Relaxed structures from a DFT study of these cases:
- an O vacancy near the interface of amorphous Al2O3 on amorphous InGaZn4O7
- an O vacancy with added 2 H near the interface of amorphous Al2O3 on amorphous InGaZn4O7

They can include metastable forms and reference structures, such as a clean host or a free molecule. Learned potentials proposed many of the starting structures, and made any amorphous part.

A periodic cell (Al52Ga11H2In11O154Zn44, charge +4), relaxed in r2SCAN:
274
Lattice="11 0 0 0 11 0 0 0 25.5228" pbc="T T T"
O 2.158 0.29 0.046
Al 3.598 1.322 0.032
Zn 3.555 4.376 0.018
Zn 0.532 1.317 0.148
O 5.55 3.951 0.134
Al 10.624 4.579 0.312
Zn 2.311 6.901 0.263
O 8.522 7.623 0.307
Zn 10.523 7.887 0.322
Zn 5.096 8.641 0.394
Ga 6.647 0.474 0.479
In 7.317 5.68 0.463
O 6.987 9.691 0.615
O 3.218 8.802 0.75
Zn 8.603 2.346 1.337
O 2.971 5.582 1.427
O 6.044 7.134 1.479
O 3.943 1.877 1.685
O 10.416 1.651 1.823
O 7.713 4.075 1.975
O 0.884 7.638 2.026
O 6.864 1.419 2.071
O 10.742 4.548 2.135
In 7.753 8.423 2.154
In 5.633 3.178 2.255
Zn 4.429 6.498 2.376
Zn 1.318 5.749 2.53
Zn 2.394 8.92 2.545
Zn 10.754 0.016 2.784
O 9.513 9.53 2.898
Ga 3.054 0.954 3.033
Zn 0.373 2.834 3.141
O 1.683 10.669 3.081
O 4.8 4.827 3.302
O 8.828 6.875 3.441
Zn 10.592 7.96 3.414
In 8.956 4.696 3.546
O 3.776 7.907 3.592
Zn 6.348 0.56 3.722
O 6.978 9.556 3.7
O 4.434 10.929 3.73
O 2.158 2.432 3.805
O 5.305 2.431 4.442
O 1.883 5.496 4.427
Zn 5.179 9.049 4.355
Ga 8.712 10.123 4.587
O 10.274 3.451 4.718
In 3.395 3.864 4.696
O 10.356 0.218 4.815
Zn 5.757 5.679 4.76
O 0.894 8.362 4.831
O 7.494 4.782 5.026
Zn 2.599 7.297 5.043
O 7.707 0.579 5.226
Zn 1.117 10.375 5.194
Ga 8.211 7.082 5.256
O 6.401 7.33 5.424
Zn 4.425 0.779 5.547
In 0.387 4.92 5.823
O 8.947 8.744 5.835
Zn 9.518 1.65 5.9
O 9.71 6.228 6.004
O 2.598 0.363 6.096
In 6.503 3.249 6.136
O 4.693 4.663 6.113
O 5.115 9.807 6.189
In 10.824 8.051 6.623
O 1.883 3.68 6.656
O 3.381 7.777 6.748
Zn 6.669 10.902 6.744
Zn 1.616 1.739 6.907
Zn 5.416 8.057 7.019
O 5.491 1.548 7.075
O 8.255 2.463 7.179
Zn 3.112 9.723 7.216
H 9.09 5.316 7.34
O 0.952 9.605 7.363
O 0.851 6.332 7.485
O 10.832 1.61 7.553
Zn 4.762 5.147 7.975
O 6.358 4.115 8.291
O 9.07 5.05 8.296
Zn 2.572 6.957 8.258
Zn 9.782 3.017 8.432
O 7.063 10.004 8.396
Ga 2.048 3.921 8.508
O 5.678 6.858 8.49
Zn 0.232 10.938 8.548
Zn 4.3 1.254 8.557
H 8.003 10.218 8.558
Zn 6.998 2.345 8.732
O 2.659 2.217 8.88
Zn 7.293 5.691 8.935
O 4.033 10.349 8.859
Zn 10.679 5.875 9
O 3.196 5.197 9.136
O 0.431 4.067 9.42
O 9.542 10.436 9.415
O 5.786 1.417 9.978
O 2.494 7.791 9.951
Zn 5.859 10.329 10.015
O 8.671 2.32 10.057
O 1.316 0.072 10.198
O 10.522 7.256 10.297
Zn 5.596 7.386 10.347
In 8.9 8.715 10.34
O 7.647 7.04 10.384
In 3.02 9.703 10.589
Ga 8.755 0.574 10.689
In 2.24 1.838 10.954
Ga 1.175 7.391 11.136
Zn 3.497 5.196 11.191
O 4.953 8.975 11.23
O 7.509 10.289 11.186
Ga 5.402 2.483 11.42
O 6.581 3.941 11.391
Zn 0.437 4.405 11.416
O 3.745 3.271 11.527
Ga 8.332 3.511 11.458
O 9.549 4.84 11.745
O 3.487 0.367 11.812
Zn 0.328 10.535 11.771
O 4.975 6.243 11.879
O 1.69 5.806 12.011
Zn 8.77 6.645 11.963
O 9.831 0.525 12.146
O 1.227 8.937 12.105
O 0.742 2.672 12.165
O 9.246 8.533 12.515
Zn 6.297 5.29 12.872
O 8.4 2.497 13.008
Zn 4.719 7.913 12.966
Zn 7.669 9.642 13.046
O 5.649 1.556 13.094
Ga 10.217 2.035 13.242
Al 4.133 0.494 13.422
Zn 10.897 8.538 13.616
O 7.951 6.12 13.687
O 2.984 7.492 13.817
Zn 9.641 5.225 13.941
Al 1.964 6.039 14.009
Zn 4.279 3.258 14.116
O 0.125 6.634 14.123
O 6.371 8.332 14.064
Ga 7.008 2.324 14.218
Zn 1.625 2.598 14.187
O 2.678 4.388 14.188
O 0.328 1.067 14.272
O 3.252 1.619 14.336
O 4.206 9.917 14.3
O 10.461 3.608 14.404
O 6.138 4.021 14.352
O 7.155 10.686 14.586
O 1.157 9.505 14.817
Al 2.807 8.853 14.921
Al 7.535 7.311 15.011
Al 5.755 9.753 15.274
Al 0.339 10.913 15.54
O 7.771 1.86 15.813
O 9.093 7.778 15.772
O 1.687 5.959 15.883
O 9.66 10.376 15.912
Al 8.084 0.149 16.011
O 4.271 5.68 15.975
Al 0.075 6.729 15.993
Al 10.739 3.733 16.142
Al 2.882 4.445 16.131
Al 5.832 4.756 16.102
O 1.462 3.198 16.226
O 4.564 3.237 16.181
O 6.74 6.361 16.213
O 5.302 0.12 16.546
O 10.026 5.374 16.487
O 3.152 8.368 16.565
O 6.452 8.885 16.664
O 0.848 0.504 17.026
O 7.349 4.133 16.989
Al 9.697 8.937 16.976
Al 4.801 1.755 17.116
O 0.294 8.159 17.065
O 9.811 2.834 17.255
Al 3.519 6.475 17.429
Al 1.581 1.945 17.528
Al 8.531 5.311 17.55
Al 7.912 2.507 17.569
O 7.708 0.006 17.747
Al 6.408 7.431 17.792
Al 1.889 8.62 17.825
O 3.247 1.488 17.921
O 2.985 4.734 17.895
Al 6.065 10.228 17.991
O 6.127 2.302 18.212
O 5.033 6.477 18.412
O 7.789 6.585 18.532
O 2.414 7.178 18.62
O 9.435 9.407 18.663
O 2.182 10.018 18.816
O 1.056 2.912 18.902
O 5.904 8.776 19.028
O 8.742 1.886 19.126
Al 10.169 3.034 19.121
O 9.166 4.554 19.089
Al 3.301 0.311 19.246
O 5.061 0.097 19.324
Al 8.914 0.121 19.267
Al 2.467 4.164 19.456
Al 5.707 3.076 19.727
O 3.897 3.092 20.06
O 6.441 4.668 20.054
O 1.102 5.261 20.06
Al 8.166 5.598 20.147
Al 5.172 5.902 20.082
O 0.692 8.382 20.12
Al 9.965 8.485 20.064
O 10.642 0.22 20.253
Al 1.982 6.936 20.321
Al 1.157 10.113 20.405
O 9.293 6.979 20.468
Al 4.983 8.634 20.547
O 3.539 5.569 20.619
O 7.715 10.759 20.565
O 2.414 0.41 20.78
Al 6.07 0.323 20.872
O 10.507 2.988 20.954
O 3.255 8.336 20.959
O 5.839 2.041 21.148
O 5.825 7.159 21.164
Al 0.551 4.322 21.415
Al 10.72 1.382 21.677
O 9.496 9.157 21.664
O 5.264 9.952 21.664
Al 4.158 2.601 21.811
O 2.168 3.717 22.041
O 8.36 5.504 22.01
O 1.788 6.619 22.126
Al 9.001 7.254 22.198
Al 8.355 10.431 22.244
O 0.93 10.036 22.34
O 9.214 1.062 22.529
Al 3.253 5.329 22.484
Al 2.321 0.289 22.572
Al 2.92 8.069 22.726
O 3.92 1.127 22.781
O 4.652 4.052 22.762
O 6.801 0.292 22.997
O 1.035 1.578 22.967
O 10.779 4.775 22.963
Al 5.92 7.228 23.038
O 7.615 7.87 23.049
O 4.161 6.836 23.136
Al 8.95 4.517 23.296
O 10.394 7.466 23.309
Al 10.582 9.295 23.35
O 7.525 3.335 23.356
Al 5.038 10.546 23.385
Al 7.875 1.622 23.524
O 3.227 9.832 23.495
Al 0.785 6.327 23.639
Al 1.622 3.245 23.773
Al 5.992 4.156 23.885
O 8.919 9.886 23.927
O 2.267 5.081 24.081
O 6.439 5.832 24.084
O 5.745 8.842 24.11
O 1.89 7.858 24.211
Al 7.676 8.818 24.59
O 3.007 2.722 24.761
Al 2.099 9.554 25.004
O 5.034 0.386 25.095
O 0.376 3.161 25.119
O 9.018 4.712 25.083
O 0.271 9.551 25.065
O 8.015 1.449 25.253
O 0.33 6.122 25.422

A periodic cell (Al52Ga11H2In11O154Zn44, charge +4), relaxed in r2SCAN:
274
Lattice="11 0 0 0 11 0 0 0 25.5228" pbc="T T T"
Zn 3.571 4.384 0.008
O 2.171 0.278 0.074
Zn 0.541 1.299 0.146
Al 3.607 1.313 0.056
O 5.567 3.942 0.139
Al 10.634 4.566 0.314
Zn 2.295 6.908 0.31
O 8.529 7.613 0.308
Zn 10.52 7.878 0.293
Zn 5.108 8.621 0.397
Ga 6.651 0.456 0.502
In 7.327 5.66 0.46
O 6.993 9.673 0.631
O 3.236 8.797 0.769
Zn 8.629 2.3 1.365
O 2.993 5.567 1.437
O 6.061 7.106 1.489
O 3.975 1.839 1.717
O 10.439 1.603 1.84
O 7.732 4.037 1.982
O 0.932 7.602 2.038
O 6.883 1.385 2.109
O 10.767 4.515 2.139
In 5.658 3.148 2.25
In 7.769 8.396 2.162
Zn 4.455 6.458 2.389
Zn 1.347 5.707 2.552
Zn 2.434 8.884 2.576
Zn 10.792 10.971 2.809
O 9.542 9.484 2.912
Ga 3.093 0.906 3.068
Zn 0.401 2.791 3.143
O 1.72 10.627 3.122
O 4.82 4.772 3.319
O 8.851 6.833 3.434
Zn 10.62 7.908 3.41
In 8.986 4.653 3.538
O 3.822 7.867 3.621
O 7.01 9.522 3.721
Zn 6.389 0.531 3.777
O 2.182 2.385 3.822
O 4.473 10.893 3.778
O 1.906 5.449 4.448
Zn 5.221 9.009 4.412
O 5.353 2.377 4.524
Ga 8.741 10.061 4.601
O 10.285 3.396 4.71
In 3.407 3.813 4.716
O 10.382 0.156 4.834
Zn 5.739 5.665 4.781
O 0.92 8.317 4.834
O 7.523 4.82 5.04
Zn 2.628 7.256 5.057
Ga 8.215 6.947 5.25
Zn 1.147 10.33 5.241
O 7.746 0.496 5.301
O 6.413 7.306 5.453
Zn 4.485 0.72 5.613
In 0.404 4.847 5.836
Zn 9.533 1.593 5.915
O 8.96 8.654 5.851
O 9.753 6.169 5.994
O 4.699 4.628 6.121
O 2.645 0.317 6.151
In 6.533 3.236 6.161
O 5.157 9.79 6.254
In 10.874 7.971 6.623
O 1.903 3.618 6.674
O 3.395 7.761 6.762
Zn 6.732 10.823 6.868
Zn 1.636 1.68 6.951
Zn 5.466 8.031 7.085
O 5.601 1.449 7.184
O 8.289 2.468 7.18
H 8.084 8.998 7.218
Zn 3.144 9.683 7.287
H 9.003 5.241 7.381
O 0.93 9.58 7.362
O 0.862 6.257 7.497
O 10.834 1.565 7.56
Zn 4.721 5.082 7.99
O 7.491 9.304 7.959
Zn 2.592 6.888 8.246
O 6.334 4.07 8.276
O 9 5.039 8.344
Zn 9.794 2.982 8.461
Ga 2.026 3.865 8.535
O 5.588 6.792 8.54
Zn 4.291 1.205 8.589
Zn 0.227 10.911 8.562
Zn 7.003 2.32 8.737
O 2.651 2.168 8.917
Zn 7.213 5.634 9.022
Zn 10.634 5.858 8.998
O 4.012 10.312 8.963
O 3.171 5.142 9.159
O 0.387 4.035 9.397
O 9.685 10.42 9.69
In 8.445 8.786 9.821
O 2.379 7.73 9.912
O 5.767 1.473 10.029
O 8.643 2.321 10.073
O 1.286 0.058 10.245
O 10.368 7.293 10.225
O 7.528 7.04 10.409
Zn 5.455 7.353 10.377
In 2.855 9.62 10.644
Zn 5.48 10.555 10.571
Ga 8.661 0.59 10.759
In 2.241 1.765 11.019
Ga 1.029 7.357 11.082
O 7.365 10.281 11.072
Zn 3.412 5.203 11.231
O 6.588 4.031 11.33
O 4.788 8.886 11.319
Ga 5.394 2.599 11.433
Ga 8.34 3.584 11.434
Zn 0.412 4.367 11.405
O 3.7 3.279 11.542
Zn 10.925 10.266 11.462
O 3.677 0.334 11.725
O 9.548 4.923 11.675
Zn 8.919 6.864 11.831
O 4.908 6.207 11.923
O 1.609 5.812 12.001
O 1.166 8.921 12.026
O 0.699 2.636 12.143
O 9.697 0.5 12.246
O 9.325 8.68 12.493
Zn 6.367 5.377 12.838
O 8.392 2.61 13.005
Zn 4.699 7.857 13.046
Zn 7.769 9.667 13.037
O 5.669 1.615 13.088
Ga 10.181 2.03 13.237
Al 4.161 0.527 13.405
O 7.993 6.231 13.59
Zn 10.925 8.628 13.637
Zn 9.648 5.292 13.828
O 2.937 7.539 13.836
Al 1.918 6.087 14.018
Zn 4.251 3.314 14.088
O 0.113 6.704 14.124
O 6.363 8.356 14.061
O 3.189 1.675 14.174
Ga 7.008 2.408 14.219
Zn 1.569 2.672 14.175
O 2.65 4.44 14.177
O 6.127 4.091 14.32
O 4.202 9.97 14.312
O 0.238 1.205 14.411
O 10.472 3.7 14.357
O 7.166 10.698 14.558
O 1.172 9.599 14.811
Al 2.801 8.909 14.934
Al 7.553 7.331 14.978
Al 5.767 9.772 15.252
Al 0.321 10.964 15.575
O 7.758 1.887 15.8
O 9.091 7.795 15.785
O 1.656 5.984 15.889
O 9.65 10.398 15.925
Al 8.074 0.175 15.996
O 4.256 5.703 15.971
Al 0.038 6.763 15.989
O 4.559 3.241 16.135
Al 10.717 3.769 16.107
Al 2.851 4.484 16.121
Al 5.825 4.791 16.077
O 1.447 3.231 16.225
O 6.737 6.391 16.18
O 5.311 0.155 16.53
O 10.017 5.401 16.501
O 3.147 8.395 16.57
O 6.442 8.914 16.661
O 7.338 4.159 16.974
Al 9.688 8.962 16.983
O 0.842 0.513 17.075
Al 4.805 1.784 17.108
O 0.291 8.194 17.058
O 9.802 2.865 17.237
Al 3.518 6.497 17.43
Al 1.574 1.975 17.523
Al 8.528 5.327 17.545
Al 7.911 2.533 17.558
O 7.704 0.03 17.739
Al 6.409 7.454 17.777
Al 1.884 8.637 17.828
O 3.245 1.512 17.908
O 2.99 4.749 17.889
Al 6.059 10.248 17.977
O 6.125 2.332 18.208
O 5.035 6.498 18.404
O 7.78 6.598 18.523
O 2.41 7.193 18.623
O 9.427 9.423 18.671
O 2.193 10.025 18.828
O 1.055 2.934 18.903
O 5.904 8.798 19.026
O 8.749 1.902 19.114
Al 10.17 3.054 19.111
O 9.157 4.566 19.088
Al 3.297 0.336 19.239
O 5.059 0.119 19.314
Al 8.912 0.138 19.261
Al 2.468 4.178 19.448
Al 5.704 3.091 19.73
O 3.894 3.101 20.058
O 6.439 4.683 20.058
O 1.109 5.271 20.072
Al 8.162 5.612 20.144
Al 5.175 5.921 20.075
O 0.691 8.391 20.125
Al 9.963 8.502 20.069
O 10.644 0.226 20.262
Al 1.985 6.949 20.326
Al 1.163 10.123 20.407
O 9.282 6.998 20.468
Al 4.986 8.649 20.546
O 3.546 5.578 20.62
O 7.721 10.779 20.571
O 2.418 0.427 20.783
Al 6.069 0.334 20.856
O 10.509 2.994 20.955
O 3.261 8.342 20.969
O 5.834 2.049 21.148
O 5.832 7.173 21.163
Al 0.562 4.318 21.42
Al 10.723 1.389 21.68
O 9.501 9.165 21.676
O 5.269 9.969 21.663
Al 4.148 2.605 21.809
O 2.18 3.708 22.047
O 8.376 5.503 22.01
O 1.798 6.624 22.136
Al 9.011 7.253 22.203
Al 8.359 10.441 22.25
O 0.943 10.034 22.344
O 9.224 1.066 22.547
Al 3.263 5.33 22.484
Al 2.329 0.289 22.574
Al 2.93 8.068 22.737
O 3.923 1.132 22.791
O 4.654 4.049 22.769
O 6.81 0.293 23.016
O 1.04 1.576 22.976
O 10.793 4.772 22.971
Al 5.929 7.226 23.037
O 4.172 6.833 23.138
O 7.625 7.863 23.058
Al 8.964 4.513 23.295
O 10.407 7.467 23.317
Al 10.59 9.3 23.349
O 7.537 3.331 23.364
Al 5.047 10.556 23.388
Al 7.884 1.618 23.546
O 3.236 9.832 23.506
Al 0.802 6.324 23.648
Al 1.633 3.237 23.783
Al 6.002 4.149 23.882
O 8.925 9.886 23.938
O 2.275 5.072 24.085
O 6.444 5.826 24.085
O 5.755 8.84 24.113
O 1.909 7.848 24.231
Al 7.681 8.815 24.594
O 3.009 2.714 24.793
Al 2.115 9.547 25.018
O 5.044 0.384 25.107
O 0.378 3.145 25.125
O 9.029 4.708 25.085
O 0.283 9.547 25.069
O 8.012 1.442 25.277
O 0.337 6.114 25.43

A periodic cell (Al52Ga11H2In11O154Zn44, charge +4), relaxed in r2SCAN:
274
Lattice="11 0 0 0 11 0 0 0 25.5228" pbc="T T T"
Al 3.607 1.29 0.035
O 2.171 0.259 0.065
Zn 0.535 1.285 0.108
O 5.559 3.918 0.147
Zn 3.58 4.328 0.053
Zn 2.4 6.79 0.131
Al 10.628 4.569 0.299
O 8.531 7.599 0.323
Zn 10.547 7.875 0.365
Zn 5.108 8.612 0.389
Ga 6.652 0.435 0.499
In 7.321 5.654 0.462
O 6.988 9.65 0.631
O 3.225 8.744 0.739
Zn 8.615 2.289 1.348
O 2.96 5.563 1.434
O 6.04 7.09 1.499
O 3.971 1.814 1.701
O 10.431 1.588 1.813
O 7.717 4.02 1.968
O 6.884 1.353 2.107
O 10.755 4.5 2.124
O 0.843 7.618 2.1
In 7.75 8.371 2.171
In 5.659 3.121 2.279
Zn 4.422 6.455 2.388
Zn 1.307 5.737 2.528
Zn 2.397 8.837 2.515
Zn 10.729 10.954 2.775
O 9.506 9.464 2.93
Ga 3.076 0.889 3.03
Zn 0.385 2.777 3.119
O 1.693 10.605 3.066
O 4.742 4.745 3.295
In 8.979 4.629 3.515
O 8.84 6.805 3.455
Zn 10.577 7.903 3.502
O 3.761 7.856 3.625
O 6.963 9.517 3.707
Zn 6.366 0.533 3.796
O 2.159 2.344 3.82
O 4.414 10.887 3.83
Zn 5.202 8.965 4.401
O 5.414 2.361 4.461
O 1.809 5.454 4.466
Ga 8.704 10.019 4.614
O 10.256 3.352 4.686
In 3.315 3.829 4.71
Zn 5.683 5.62 4.742
O 10.376 0.114 4.84
O 7.482 4.814 4.986
O 0.869 8.356 4.965
Zn 2.573 7.25 5.073
Zn 1.185 10.346 5.073
O 7.74 0.458 5.314
Ga 8.159 6.832 5.266
O 6.361 7.265 5.407
Zn 4.415 0.68 5.627
O 8.897 8.59 5.839
Zn 9.525 1.567 5.902
In 0.326 4.776 5.884
In 6.52 3.205 6.135
O 4.635 4.614 6.084
O 9.683 6.099 6.054
O 2.553 0.146 6.232
O 5.188 9.713 6.265
O 1.882 3.558 6.668
In 10.746 7.86 6.662
O 3.359 7.739 6.781
Zn 6.726 10.814 6.888
O 5.527 1.401 7.105
Zn 1.667 1.611 7.054
O 8.289 2.459 7.141
Zn 5.518 7.936 7.077
H 8.073 8.988 7.227
Zn 3.409 9.647 7.306
O 10.82 1.542 7.569
O 0.757 6.157 7.563
O 0.588 9.336 7.861
Zn 4.709 5.056 7.956
O 7.507 9.315 7.978
O 6.283 3.999 8.177
Zn 2.536 6.799 8.219
Zn 9.763 2.939 8.51
Ga 2.033 3.861 8.534
O 5.623 6.73 8.546
Zn 4.34 1.247 8.629
H 1.056 8.832 8.583
Zn 0.094 0.049 8.742
Zn 7.078 2.335 8.75
O 2.67 2.161 8.916
Zn 10.425 5.702 9.026
O 4.023 10.347 9.006
O 3.176 5.162 9.149
Zn 7.184 5.535 9.073
O 8.853 4.617 9.27
O 0.442 3.98 9.43
O 2.064 7.982 9.631
In 8.458 8.778 9.846
O 9.641 10.438 9.864
O 5.809 1.478 10.004
O 8.63 2.178 10.091
O 10.277 7.305 10.124
O 1.262 0.118 10.343
Zn 5.496 7.335 10.394
O 7.495 7.076 10.464
Zn 5.455 10.538 10.603
In 2.82 9.645 10.682
Ga 8.569 0.569 10.939
Ga 0.938 7.391 10.973
In 2.287 1.803 11.069
Ga 8.489 3.787 11.114
O 6.663 4.098 11.234
O 7.3 10.225 11.159
Zn 3.435 5.206 11.254
O 4.696 8.827 11.291
Ga 5.503 2.651 11.394
Zn 0.489 4.409 11.422
O 3.78 3.297 11.516
Zn 10.899 10.305 11.587
O 3.743 0.338 11.702
O 9.684 5.016 11.835
O 1.657 5.908 11.883
O 4.932 6.191 11.943
Zn 8.919 6.873 11.851
O 1.152 8.898 12.003
O 0.715 2.667 12.158
O 9.629 0.473 12.413
O 9.362 8.659 12.539
O 8.43 2.764 12.845
Zn 6.448 5.372 12.794
O 5.742 1.655 13.045
Zn 4.718 7.839 13.05
Zn 7.789 9.62 13.083
Ga 10.157 2.102 13.238
Al 4.235 0.573 13.379
O 8.002 6.248 13.627
Zn 10.962 8.588 13.664
Zn 9.665 5.3 13.853
O 2.967 7.58 13.864
Zn 4.274 3.364 14.025
O 3.209 1.733 14.058
Ga 7.113 2.493 14.119
Al 1.977 6.136 14.107
O 6.346 8.348 14.084
Zn 1.568 2.696 14.183
O 2.648 4.476 14.174
O 0.183 6.689 14.199
O 6.139 4.116 14.301
O 4.223 10.026 14.3
O 0.242 1.25 14.402
O 10.468 3.708 14.411
O 7.165 10.68 14.565
O 1.191 9.637 14.781
Al 2.826 8.977 14.929
Al 7.551 7.338 15
Al 5.766 9.781 15.262
Al 0.326 10.993 15.545
O 7.798 1.918 15.727
O 9.079 7.807 15.81
O 9.664 10.416 15.908
Al 8.094 0.206 15.956
O 4.285 5.695 15.977
O 1.753 6.026 15.981
O 4.532 3.236 16.101
Al 10.728 3.765 16.142
Al 2.916 4.438 16.144
Al 5.854 4.797 16.058
Al 0.104 6.751 16.054
O 1.468 3.24 16.24
O 6.753 6.394 16.209
O 5.306 0.165 16.532
O 10.063 5.408 16.562
O 3.165 8.459 16.565
O 6.432 8.923 16.675
O 7.361 4.154 16.954
Al 9.698 8.985 16.969
O 0.866 0.508 17.054
Al 4.798 1.791 17.091
O 0.307 8.229 17.055
O 9.813 2.842 17.253
Al 3.483 6.491 17.408
Al 1.572 1.972 17.532
Al 7.917 2.519 17.537
Al 8.524 5.343 17.548
O 7.712 0.081 17.706
Al 6.397 7.467 17.789
Al 1.903 8.674 17.816
O 3.248 1.524 17.913
O 3.031 4.728 17.913
Al 6.07 10.267 17.971
O 6.117 2.348 18.183
O 5 6.546 18.412
O 7.756 6.593 18.544
O 2.386 7.205 18.602
O 9.419 9.438 18.662
O 2.195 10.043 18.843
O 1.051 2.928 18.915
O 5.932 8.823 19.041
O 8.731 1.915 19.129
Al 10.158 3.058 19.122
O 9.148 4.57 19.092
Al 3.303 0.354 19.25
O 5.064 0.136 19.315
Al 8.911 0.153 19.254
Al 2.47 4.17 19.462
Al 5.7 3.086 19.717
O 6.417 4.682 20.047
O 3.888 3.078 20.079
O 1.099 5.272 20.057
Al 8.147 5.614 20.14
Al 5.157 5.923 20.061
O 0.681 8.401 20.134
Al 9.953 8.508 20.06
O 10.643 0.236 20.264
Al 1.967 6.951 20.307
Al 1.158 10.131 20.41
O 9.282 6.997 20.462
Al 4.986 8.645 20.536
O 3.535 5.565 20.619
O 7.725 10.782 20.564
O 2.418 0.431 20.796
Al 6.074 0.328 20.854
O 10.499 3.003 20.967
O 3.256 8.334 20.953
O 5.851 2.047 21.144
O 5.817 7.165 21.164
Al 0.544 4.34 21.417
Al 10.72 1.396 21.683
O 9.487 9.165 21.671
O 5.263 9.964 21.656
Al 4.183 2.586 21.815
O 8.352 5.507 22.003
O 2.148 3.736 22.063
O 1.782 6.614 22.124
Al 8.996 7.259 22.19
Al 8.358 10.444 22.245
O 0.932 10.037 22.355
Al 3.249 5.325 22.481
Al 2.326 0.287 22.581
O 9.221 1.068 22.55
Al 2.915 8.07 22.712
O 3.927 1.127 22.804
O 4.642 4.039 22.776
O 6.804 0.29 23.003
O 1.038 1.575 22.985
O 10.771 4.794 22.968
Al 5.917 7.221 23.035
O 4.153 6.836 23.143
O 7.616 7.848 23.065
Al 8.943 4.521 23.287
O 10.383 7.472 23.309
O 7.523 3.332 23.366
Al 10.578 9.296 23.359
Al 5.048 10.538 23.383
Al 7.873 1.619 23.537
O 3.233 9.824 23.498
Al 0.76 6.335 23.627
Al 1.629 3.238 23.782
Al 5.987 4.144 23.891
O 8.915 9.883 23.937
O 2.286 5.088 24.108
O 6.419 5.823 24.097
O 5.749 8.834 24.107
O 1.876 7.859 24.195
Al 7.687 8.798 24.597
O 2.995 2.699 24.795
Al 2.103 9.528 25.008
O 5.045 0.36 25.104
O 0.371 3.145 25.114
O 9.02 4.71 25.078
O 0.271 9.542 25.086
O 8.001 1.43 25.266
O 0.341 6.118 25.428
